Relaxed crystal structures

Cs2In2Sb3 (C2/m), relaxed in r2SCAN+rVV10:
{"group": "C2/m", "cell": {"a": 6.272, "b": 21.046, "c": 9.407, "beta": 110.58}, "sites": [["Cs", "4i", 0.8254, 0, 0.3091], ["Cs", "4h", 0.5, 0.1739, 0.5], ["In", "4g", 0.5, 0.0966, 0], ["In", "4g", 0.5, 0.2702, 0], ["Sb", "4i", 0.2304, 0, 0.1063], ["Sb", "8j", 0.1824, 0.1775, 0.7899]]}

Cs2In2Sb2As (P21/c), relaxed in r2SCAN+rVV10:
{"group": "P2_1/c", "cell": {"a": 15.582, "b": 7.378, "c": 17.851, "beta": 90.99}, "sites": [["Cs", "4e", 0.0462, 0.0614, 0.0981], ["Cs", "4e", 0.1582, 0.5482, 0.0108], ["Cs", "4e", 0.3522, 0.0336, -0.0006], ["Cs", "4e", 0.4325, 0.542, 0.101], ["In", "4e", 0.0986, 0.7495, 0.2603], ["In", "4e", 0.187, 0.2461, 0.3242], ["In", "4e", 0.317, 0.7562, 0.3186], ["In", "4e", 0.4027, 0.2265, 0.2701], ["Sb", "4e", 0.0246, 0.0596, 0.3344], ["As", "4e", 0.1785, 0.5816, 0.3764], ["Sb", "4e", 0.2479, 0.6539, 0.6726], ["Sb", "4e", 0.2512, 0.2335, 0.1754], ["As", "4e", 0.3292, 0.0717, 0.3897], ["Sb", "4e", 0.4755, 0.5569, 0.3263]]}

Cs2In2Sb2As (P21/c), relaxed in PBEsol:
{"group": "P2_1/c", "cell": {"a": 15.488, "b": 7.37, "c": 17.848, "beta": 91}, "sites": [["Cs", "4e", 0.0439, 0.0574, 0.1031], ["Cs", "4e", 0.159, 0.551, 0.0089], ["Cs", "4e", 0.3503, 0.0371, -0.0028], ["Cs", "4e", 0.4338, 0.5404, 0.1053], ["In", "4e", 0.1, 0.7486, 0.2591], ["In", "4e", 0.1864, 0.2442, 0.3233], ["In", "4e", 0.3183, 0.7556, 0.3175], ["In", "4e", 0.4016, 0.2272, 0.2698], ["Sb", "4e", 0.0241, 0.0556, 0.3343], ["As", "4e", 0.1793, 0.5812, 0.3752], ["Sb", "4e", 0.2494, 0.6535, 0.6713], ["Sb", "4e", 0.2504, 0.2334, 0.1743], ["As", "4e", 0.3288, 0.071, 0.3891], ["Sb", "4e", 0.4771, 0.5549, 0.3268]]}

CsIn2SbTe2 (P-4m2), relaxed in r2SCAN+rVV10:
{"group": "P-4m2", "cell": {"a": 4.529, "c": 11.163}, "sites": [["Sb", "1a", 0, 0, 0], ["In", "2g", 0, 0.5, 0.1478], ["Te", "2f", 0.5, 0.5, 0.3], ["Cs", "1d", 0, 0, 0.5]]}

CsInSbTe (C2/c), relaxed in r2SCAN+rVV10:
{"group": "C2/c", "cell": {"a": 20.234, "b": 8.089, "c": 8.458, "beta": 101.64}, "sites": [["Cs", "8f", 0.1653, 0.4354, 0.3508], ["In", "8f", 0.0889, 0.0007, 0.0427], ["Sb", "8f", 0.0005, 0.266, 0.0824], ["Te", "8f", 0.1787, 0.9189, 0.3348]]}

CsInSbTe (P-1), relaxed in r2SCAN+rVV10:
{"group": "P-1", "cell": {"a": 11.553, "b": 7.727, "c": 8.395, "alpha": 79.36, "beta": 94.73, "gamma": 65.26}, "sites": [["Cs", "2i", 0.3039, 0.3201, 0.3841], ["Cs", "2i", 0.3737, 0.3887, 0.8859], ["In", "2i", 0.1701, 0.944, 0.0194], ["In", "2i", 0.1648, 0.9289, 0.5291], ["Sb", "2i", 0.9533, 0.3041, 0.0236], ["Sb", "2i", 0.9622, 0.3103, 0.3619], ["Te", "2i", 0.348, 0.7952, 0.3227], ["Te", "2i", 0.3349, 0.9452, 0.7844]]}

CsRbIn2Sb2Te2 (P-1), relaxed in r2SCAN+rVV10:
{"group": "P-1", "cell": {"a": 11.437, "b": 7.635, "c": 8.408, "alpha": 81.28, "beta": 96.2, "gamma": 63.76}, "sites": [["Cs", "2i", 0.305, 0.3125, 0.3789], ["Rb", "2i", 0.3779, 0.3933, 0.875], ["In", "2i", 0.1724, 0.9444, 0.0228], ["In", "2i", 0.1689, 0.9272, 0.5351], ["Sb", "2i", 0.946, 0.3107, 0.0306], ["Sb", "2i", 0.9562, 0.3159, 0.3684], ["Te", "2i", 0.3535, 0.7833, 0.329], ["Te", "2i", 0.3413, 0.945, 0.7962]]}

CsRbIn2Sb2Te2 (P-1), relaxed in r2SCAN+rVV10:
{"group": "P-1", "cell": {"a": 11.898, "b": 7.648, "c": 8.391, "alpha": 81.54, "beta": 74.43, "gamma": 60.7}, "sites": [["Cs", "2i", 0.3059, 0.3118, 0.2194], ["Rb", "2i", 0.3761, 0.3977, 0.6736], ["In", "2i", 0.17, 0.9407, 0.9333], ["In", "2i", 0.1695, 0.9289, 0.4449], ["Sb", "2i", 0.9472, 0.3121, 0.0593], ["Sb", "2i", 0.9546, 0.3152, 0.3941], ["Te", "2i", 0.3539, 0.7834, 0.1391], ["Te", "2i", 0.3375, 0.9458, 0.6233]]}

Cs3Rb3In6Sb4Te8 (P-1), relaxed in r2SCAN+rVV10:
{"group": "P-1", "cell": {"a": 11.336, "b": 7.713, "c": 25.539, "alpha": 75.09, "beta": 91.01, "gamma": 63.93}, "sites": [["Cs", "2i", 0.3227, 0.3274, 0.1327], ["Cs", "2i", 0.3208, 0.3434, 0.4738], ["Cs", "2i", 0.3063, 0.3614, 0.7994], ["Rb", "2i", 0.3187, 0.3774, 0.3018], ["Rb", "2i", 0.3711, 0.3036, 0.642], ["Rb", "2i", 0.3649, 0.3363, 0.9714], ["In", "2i", 0.1737, 0.9396, 0.0047], ["In", "2i", 0.1676, 0.959, 0.3444], ["In", "2i", 0.1752, 0.9154, 0.668], ["In", "2i", 0.165, 0.9312, 0.1681], ["In", "2i", 0.1717, 0.9345, 0.5087], ["In", "2i", 0.1744, 0.9284, 0.8447], ["Sb", "2i", 0.9478, 0.3124, 0.0024], ["Sb", "2i", 0.951, 0.3199, 0.1138], ["Sb", "2i", 0.9465, 0.3392, 0.336], ["Sb", "2i", 0.9492, 0.3205, 0.4498], ["Te", "2i", 0.9494, 0.2972, 0.6367], ["Te", "2i", 0.9563, 0.3225, 0.8121], ["Te", "2i", 0.3589, 0.8244, 0.0993], ["Te", "2i", 0.3576, 0.8491, 0.4337], ["Te", "2i", 0.3403, 0.8643, 0.7623], ["Te", "2i", 0.3266, 0.906, 0.259], ["Te", "2i", 0.3587, 0.8908, 0.5943], ["Te", "2i", 0.3492, 0.9229, 0.9259]]}

RbInSbTe (P-1), relaxed in r2SCAN+rVV10:
{"group": "P-1", "cell": {"a": 11.411, "b": 7.426, "c": 8.387, "alpha": 79.19, "beta": 95.3, "gamma": 64.35}, "sites": [["Rb", "2i", 0.3069, 0.3182, 0.3865], ["Rb", "2i", 0.3805, 0.3909, 0.8796], ["In", "2i", 0.1717, 0.9529, 0.0167], ["In", "2i", 0.1665, 0.9292, 0.5305], ["Sb", "2i", 0.9407, 0.3199, 0.0205], ["Sb", "2i", 0.9548, 0.3293, 0.3588], ["Te", "2i", 0.3523, 0.7932, 0.3249], ["Te", "2i", 0.3416, 0.9477, 0.7856]]}

CsRbIn2Sb2Te2 (P21/c), relaxed in r2SCAN+rVV10:
{"group": "P2_1/n", "cell": {"a": 9.895, "b": 16.029, "c": 8.491, "beta": 100.93}, "sites": [["Cs", "4e", 0.3723, 0.8165, 0.3468], ["Rb", "4e", 0.4358, 0.8089, 0.8673], ["In", "4e", 0.1644, 0.0498, 0.0348], ["In", "4e", 0.1655, 0.0477, 0.5355], ["Sb", "4e", 0.9002, 0.1193, 0.0584], ["Sb", "4e", 0.905, 0.1193, 0.391], ["Te", "4e", 0.354, 0.0601, 0.3264], ["Te", "4e", 0.2822, 0.1393, 0.8101]]}

CsKIn2Sb2Te2 (P-1), relaxed in r2SCAN+rVV10:
{"group": "P-1", "cell": {"a": 11.304, "b": 7.592, "c": 8.429, "alpha": 83.05, "beta": 97.33, "gamma": 62.44}, "sites": [["Cs", "2i", 0.3043, 0.3086, 0.3723], ["K", "2i", 0.3805, 0.3911, 0.8714], ["In", "2i", 0.1749, 0.9437, 0.0252], ["In", "2i", 0.1734, 0.9252, 0.5391], ["Sb", "2i", 0.9403, 0.3151, 0.0373], ["Sb", "2i", 0.9509, 0.3186, 0.3742], ["Te", "2i", 0.3597, 0.7729, 0.3317], ["Te", "2i", 0.3465, 0.9458, 0.805]]}

Cs7In8Sb8As3Te (P21), relaxed in r2SCAN+rVV10:
{"group": "P2_1", "cell": {"a": 15.446, "b": 7.424, "c": 17.89, "beta": 91.51}, "sites": [["Cs", "2a", 0.1519, 0.5282, 0.7611], ["Cs", "2a", 0.3473, 0.0183, 0.7481], ["Cs", "2a", 0.4278, 0.5193, 0.8507], ["Cs", "2a", 0.9644, 0.9546, 0.6691], ["Cs", "2a", 0.8446, 0.4573, 0.7328], ["Cs", "2a", 0.6398, 0.9413, 0.7447], ["Cs", "2a", 0.569, 0.4424, 0.6461], ["In", "2a", 0.095, 0.7251, 0.0086], ["In", "2a", 0.1965, 0.2183, 0.0752], ["In", "2a", 0.3165, 0.7321, 0.0697], ["In", "2a", 0.4021, 0.1981, 0.0166], ["In", "2a", 0.9043, 0.2403, 0.4908], ["In", "2a", 0.8141, 0.7417, 0.4259], ["In", "2a", 0.683, 0.2289, 0.4343], ["In", "2a", 0.5998, 0.7621, 0.4813], ["Sb", "2a", 0.1658, 0.5556, 0.1373], ["Sb", "2a", 0.2417, 0.8207, 0.9234], ["Sb", "2a", 0.2425, 0.2029, 0.9246], ["Sb", "2a", 0.4745, 0.5263, 0.0762], ["Sb", "2a", 0.9751, 0.9353, 0.4158], ["Sb", "2a", 0.7556, 0.1405, 0.5798], ["Sb", "2a", 0.7547, 0.7577, 0.5753], ["Sb", "2a", 0.5252, 0.4327, 0.4255], ["As", "2a", 0.334, 0.0449, 0.1402], ["As", "2a", 0.8195, 0.4045, 0.3768], ["As", "2a", 0.6704, 0.9172, 0.3608], ["Te", "2a", 0.0282, 0.0347, 0.0836]]}
